Relaxed structures from a DFT study of atomic H adsorbed on hydroxylated hexagonal La2O3(0001), with 10.0 OH per nm²

They can include metastable forms and reference structures, such as a clean host or a free molecule. Learned potentials proposed many of the starting structures, and made any amorphous part.

A slab (H13La36O60, net moment 1 μB), relaxed in r2SCAN+rVV10 with the first 45 atoms held:
109
Lattice="11.7859 0 0 -5.893 10.2069 0 0 0 29" pbc="T T F"
O 1.963 1.134 5
O 5.891 1.134 5
O 9.82 1.134 5
O -0.001 4.536 5
O 3.927 4.536 5
O 7.856 4.536 5
O -1.966 7.938 5
O 1.963 7.938 5
O 5.891 7.938 5
La -0.001 2.267 5.603
La 3.928 2.267 5.603
La 7.856 2.267 5.603
La -1.965 5.67 5.603
La 1.963 5.67 5.603
La 5.892 5.67 5.603
La -3.93 9.072 5.603
La -0.001 9.072 5.603
La 3.928 9.072 5.603
O 3.926 0 7.106
O 7.855 0 7.106
O 11.784 0 7.106
O 1.962 3.402 7.106
O 5.891 3.402 7.106
O 9.82 3.402 7.106
O -0.002 6.805 7.106
O 3.926 6.805 7.106
O 7.855 6.805 7.106
La 1.96 1.131 8.585
La 5.888 1.131 8.585
La 9.817 1.131 8.585
La -0.005 4.533 8.585
La 3.924 4.533 8.585
La 7.853 4.533 8.585
La -1.969 7.936 8.585
La 1.96 7.936 8.585
La 5.888 7.936 8.585
O -0.004 2.265 9.241
O 3.924 2.265 9.241
O 7.853 2.265 9.241
O -1.968 5.668 9.241
O 1.96 5.668 9.241
O 5.889 5.668 9.241
O -3.933 9.07 9.241
O -0.004 9.07 9.241
O 3.924 9.07 9.241
O 5.885 7.926 10.939
O 5.875 1.045 11.011
O 1.91 1.176 11.023
O 9.868 1.189 11.025
O 3.975 4.56 11.095
O 7.775 4.565 11.076
O 1.939 7.902 11.148
O -1.901 7.882 11.152
O 0.002 4.562 11.331
La 3.911 2.223 11.687
La 7.845 2.223 11.698
La 5.883 5.781 11.732
La -3.983 9.096 11.703
La 0.014 9.074 11.682
La 4.009 9.127 11.726
La -0.011 2.211 11.797
La -2.075 5.625 11.756
La 2.06 5.64 11.778
O 6.027 9.907 13.118
O 5.841 2.713 13.242
O 2.483 3.223 13.348
O 9.19 3.293 13.347
O -4.046 7.14 13.253
O 4.057 7.297 13.284
O 3.612 0.103 13.43
O 8.141 0.234 13.407
H 5.869 3.593 13.694
O 0.051 8.637 14.061
O 5.828 5.171 14.214
O 1.758 5.838 14.195
O -1.65 5.912 14.154
O -0.125 2.332 14.304
La 1.912 1.322 14.731
La 5.911 7.791 14.739
La -2.163 8.087 14.734
La 5.886 0.745 14.843
La 8.054 4.735 14.845
La 2.218 8.059 14.815
La 9.568 1.436 14.921
La 3.69 4.564 14.948
La -0.007 4.546 15.004
O 7.349 2.555 15.724
O 4.455 9.48 15.696
O 4.116 2.172 15.768
O -4.132 9.393 15.79
O 3.937 6.684 16.186
O 7.897 6.696 16.218
O 1.774 3.574 16.349
O -1.895 3.66 16.335
O 1.823 10.041 16.287
O -1.049 9.346 16.567
H 4.113 9.348 16.589
H 4.023 2.176 16.731
H 7.435 2.431 16.678
O 0.357 7.152 16.653
H -4.109 9.162 16.726
H -0.161 8.023 16.779
H 3.985 6.705 17.147
H -3.879 6.747 17.179
H 1.46 9.949 17.174
H 1.877 3.41 17.292
H -2.005 3.656 17.291
H -1.521 9.652 17.349
H 0.592 6.857 17.543

A slab (H13La36O60, net moment 1 μB), relaxed in r2SCAN+rVV10 with the first 45 atoms held:
109
Lattice="11.7859 0 0 -5.893 10.2069 0 0 0 29" pbc="T T F"
O 1.963 1.134 5
O 5.891 1.134 5
O 9.82 1.134 5
O -0.001 4.536 5
O 3.927 4.536 5
O 7.856 4.536 5
O -1.966 7.938 5
O 1.963 7.938 5
O 5.891 7.938 5
La -0.001 2.267 5.603
La 3.928 2.267 5.603
La 7.856 2.267 5.603
La -1.965 5.67 5.603
La 1.963 5.67 5.603
La 5.892 5.67 5.603
La -3.93 9.072 5.603
La -0.001 9.072 5.603
La 3.928 9.072 5.603
O 3.926 0 7.106
O 7.855 0 7.106
O 11.784 0 7.106
O 1.962 3.402 7.106
O 5.891 3.402 7.106
O 9.82 3.402 7.106
O -0.002 6.805 7.106
O 3.926 6.805 7.106
O 7.855 6.805 7.106
La 1.96 1.131 8.585
La 5.888 1.131 8.585
La 9.817 1.131 8.585
La -0.005 4.533 8.585
La 3.924 4.533 8.585
La 7.853 4.533 8.585
La -1.969 7.936 8.585
La 1.96 7.936 8.585
La 5.888 7.936 8.585
O -0.004 2.265 9.241
O 3.924 2.265 9.241
O 7.853 2.265 9.241
O -1.968 5.668 9.241
O 1.96 5.668 9.241
O 5.889 5.668 9.241
O -3.933 9.07 9.241
O -0.004 9.07 9.241
O 3.924 9.07 9.241
O 5.881 1.044 11.013
O 1.906 1.193 11.022
O 9.864 1.156 11.002
O 5.901 7.936 10.978
O 3.982 4.563 11.111
O 7.818 4.589 11.108
O -1.949 7.903 11.141
O 1.905 7.885 11.109
O 0 4.563 11.227
La -0.033 2.225 11.744
La 3.939 2.204 11.656
La 7.871 2.223 11.673
La 5.891 5.779 11.74
La -0.004 9.06 11.662
La 3.95 9.083 11.746
La -2.032 5.631 11.794
La 2.042 5.658 11.758
La -3.996 9.126 11.761
O 5.917 2.829 13.146
O 5.707 9.985 13.191
O 9.331 3.188 13.274
O 2.489 3.336 13.265
O 4.034 7.123 13.292
O 8.152 0.139 13.378
O 3.592 0.322 13.44
O -4.017 7.362 13.362
H 1.558 3.217 13.624
H 5.899 3.673 13.662
O -0.073 8.661 13.991
O 5.965 5.221 14.243
O -1.733 5.79 14.221
O 1.655 5.85 14.175
O 0.289 2.525 14.274
La 9.957 1.341 14.648
La 5.944 0.801 14.729
La 5.873 7.809 14.774
La 8.11 4.548 14.921
La 3.756 4.826 14.868
La 2.017 8.07 14.933
La -2.115 7.994 14.955
La 2.27 1.332 15.071
La 0.011 4.723 15.38
O 7.684 2.249 15.636
O 4.449 2.578 15.603
O 4.154 9.405 15.738
O -4.403 9.428 15.827
O 7.89 6.613 16.236
O 3.88 6.698 16.288
O -1.697 10.074 16.28
O -1.775 3.441 16.36
O 2.009 3.653 16.376
O -0.043 7.007 16.358
H 7.734 1.877 16.528
O 1.34 9.831 16.477
H 4.457 2.527 16.571
H 3.929 9.33 16.673
H -4.207 9.245 16.755
H 0.711 9.524 17.139
H 7.817 6.613 17.197
H 3.935 6.729 17.248
H -1.623 10.162 17.237
H 9.728 3.214 17.251
H 2.26 3.598 17.305
H -0.045 7.186 17.304

A slab (H13La36O60, net moment 1 μB), relaxed in r2SCAN+rVV10 with the first 45 atoms held:
109
Lattice="11.7859 0 0 -5.893 10.2069 0 0 0 29" pbc="T T F"
O 1.963 1.134 5
O 5.891 1.134 5
O 9.82 1.134 5
O -0.001 4.536 5
O 3.927 4.536 5
O 7.856 4.536 5
O -1.966 7.938 5
O 1.963 7.938 5
O 5.891 7.938 5
La -0.001 2.267 5.603
La 3.928 2.267 5.603
La 7.856 2.267 5.603
La -1.965 5.67 5.603
La 1.963 5.67 5.603
La 5.892 5.67 5.603
La -3.93 9.072 5.603
La -0.001 9.072 5.603
La 3.928 9.072 5.603
O 3.926 0 7.106
O 7.855 0 7.106
O 11.784 0 7.106
O 1.962 3.402 7.106
O 5.891 3.402 7.106
O 9.82 3.402 7.106
O -0.002 6.805 7.106
O 3.926 6.805 7.106
O 7.855 6.805 7.106
La 1.96 1.131 8.585
La 5.888 1.131 8.585
La 9.817 1.131 8.585
La -0.005 4.533 8.585
La 3.924 4.533 8.585
La 7.853 4.533 8.585
La -1.969 7.936 8.585
La 1.96 7.936 8.585
La 5.888 7.936 8.585
O -0.004 2.265 9.241
O 3.924 2.265 9.241
O 7.853 2.265 9.241
O -1.968 5.668 9.241
O 1.96 5.668 9.241
O 5.889 5.668 9.241
O -3.933 9.07 9.241
O -0.004 9.07 9.241
O 3.924 9.07 9.241
O 1.938 1.145 10.947
O 5.888 1.076 11.007
O 9.855 1.142 10.976
O 5.88 7.966 10.986
O -1.924 7.906 11.088
O 1.931 7.926 11.131
O 7.816 4.539 11.227
O -0.012 4.577 11.153
O 3.945 4.55 11.185
La 0.003 2.217 11.733
La 3.88 2.199 11.676
La 7.896 2.177 11.711
La -2.014 5.673 11.709
La 1.994 5.657 11.724
La -3.959 9.089 11.723
La -0.017 9.103 11.682
La 5.874 5.8 11.764
La 3.964 9.115 11.761
O 0.211 0.135 13.141
O 5.853 2.753 13.197
O 3.681 0.139 13.288
O 2.051 3.043 13.311
O -4.079 7.123 13.28
O 4.064 7.232 13.287
O 8.132 0.196 13.373
O 9.609 2.994 13.408
H 5.85 3.616 13.689
O 0.006 8.636 14.014
O -1.633 5.788 14.066
O 1.673 5.785 14.086
O 5.827 5.138 14.239
La 1.935 1.08 14.661
La 8.109 4.628 14.663
La 5.812 0.753 14.784
La 3.603 4.547 14.795
La 5.905 7.544 14.879
La 2.08 7.949 14.889
La 9.503 1.288 15.032
La -2 7.898 15.003
La -0.003 4.563 15.2
O 4.012 2.27 15.606
O 7.34 2.505 15.64
O 4.33 9.262 15.608
O -0.024 2.019 15.737
O -4.167 9.142 15.746
O 7.897 6.426 16.214
O 3.899 6.545 16.182
O -0.017 6.808 16.246
O 1.734 9.984 16.274
O -2.084 3.818 16.365
O -1.322 9.741 16.445
O 1.987 4.165 16.542
H 4.122 9.142 16.544
H 3.918 2.21 16.569
H 7.397 2.5 16.605
H 0.031 2.046 16.704
H -4.124 9.137 16.712
H 3.732 6.326 17.104
H 1.303 9.957 17.135
H 7.93 6.338 17.172
H 0.017 6.959 17.195
H -1.766 10.065 17.236
H 9.534 3.882 17.309
H 2.08 3.715 17.389

A slab (H13La36O60, net moment 1 μB), relaxed in r2SCAN+rVV10 with the first 45 atoms held:
109
Lattice="11.7859 0 0 -5.893 10.2069 0 0 0 29" pbc="T T F"
O 1.963 1.134 5
O 5.891 1.134 5
O 9.82 1.134 5
O -0.001 4.536 5
O 3.927 4.536 5
O 7.856 4.536 5
O -1.966 7.938 5
O 1.963 7.938 5
O 5.891 7.938 5
La -0.001 2.267 5.603
La 3.928 2.267 5.603
La 7.856 2.267 5.603
La -1.965 5.67 5.603
La 1.963 5.67 5.603
La 5.892 5.67 5.603
La -3.93 9.072 5.603
La -0.001 9.072 5.603
La 3.928 9.072 5.603
O 3.926 0 7.106
O 7.855 0 7.106
O 11.784 0 7.106
O 1.962 3.402 7.106
O 5.891 3.402 7.106
O 9.82 3.402 7.106
O -0.002 6.805 7.106
O 3.926 6.805 7.106
O 7.855 6.805 7.106
La 1.96 1.131 8.585
La 5.888 1.131 8.585
La 9.817 1.131 8.585
La -0.005 4.533 8.585
La 3.924 4.533 8.585
La 7.853 4.533 8.585
La -1.969 7.936 8.585
La 1.96 7.936 8.585
La 5.888 7.936 8.585
O -0.004 2.265 9.241
O 3.924 2.265 9.241
O 7.853 2.265 9.241
O -1.968 5.668 9.241
O 1.96 5.668 9.241
O 5.889 5.668 9.241
O -3.933 9.07 9.241
O -0.004 9.07 9.241
O 3.924 9.07 9.241
O 5.905 1.064 10.993
O 9.873 1.156 11.049
O 5.897 7.918 10.97
O 1.898 1.174 11.056
O 3.987 4.578 11.087
O 7.823 4.58 11.109
O -1.944 7.905 11.094
O 1.89 7.884 11.088
O -0.018 4.561 11.277
La -0.015 9.091 11.606
La 3.925 2.224 11.684
La 7.878 2.231 11.667
La 5.889 5.764 11.717
La 3.953 9.075 11.743
La -0.002 2.228 11.839
La 2.037 5.644 11.755
La -2.043 5.661 11.793
La -3.995 9.112 11.755
O 5.946 2.789 13.176
O 5.743 9.887 13.16
O 2.578 3.249 13.334
O 9.293 3.156 13.333
O 3.992 7.146 13.316
O 3.763 0.22 13.403
O -3.99 7.341 13.378
O 8.042 0.018 13.464
H 5.907 3.66 13.646
H 0.024 7.235 13.906
O -0.106 8.205 13.883
O 1.563 5.909 14.123
O 5.943 5.201 14.185
O -1.756 5.78 14.218
O 0.109 2.33 14.382
La 5.899 0.776 14.728
La 5.865 7.781 14.741
La 9.858 1.309 14.752
La 3.715 4.723 14.778
La 2.212 1.419 14.913
La 8.07 4.519 14.908
La 2.156 8.022 15.016
La -2.261 7.943 15.077
La 0 4.591 15.254
O 4.465 2.55 15.641
O 7.6 2.231 15.678
O -4.379 9.414 15.732
O 4.204 9.368 15.827
O 1.981 3.615 16.343
O 3.874 6.629 16.258
O 7.803 6.57 16.258
O -1.684 10.022 16.27
O -1.847 3.469 16.372
O -0.093 6.909 16.354
O 1.235 9.728 16.42
H 7.64 1.976 16.609
H 4.419 2.478 16.605
H -4.276 9.381 16.694
H 4.121 9.262 16.782
H 0.576 9.336 17.003
H 3.952 6.598 17.218
H 7.693 6.58 17.215
H -1.605 10.139 17.223
H 9.735 3.324 17.301
H 2.203 3.566 17.279
H -0.085 6.966 17.316
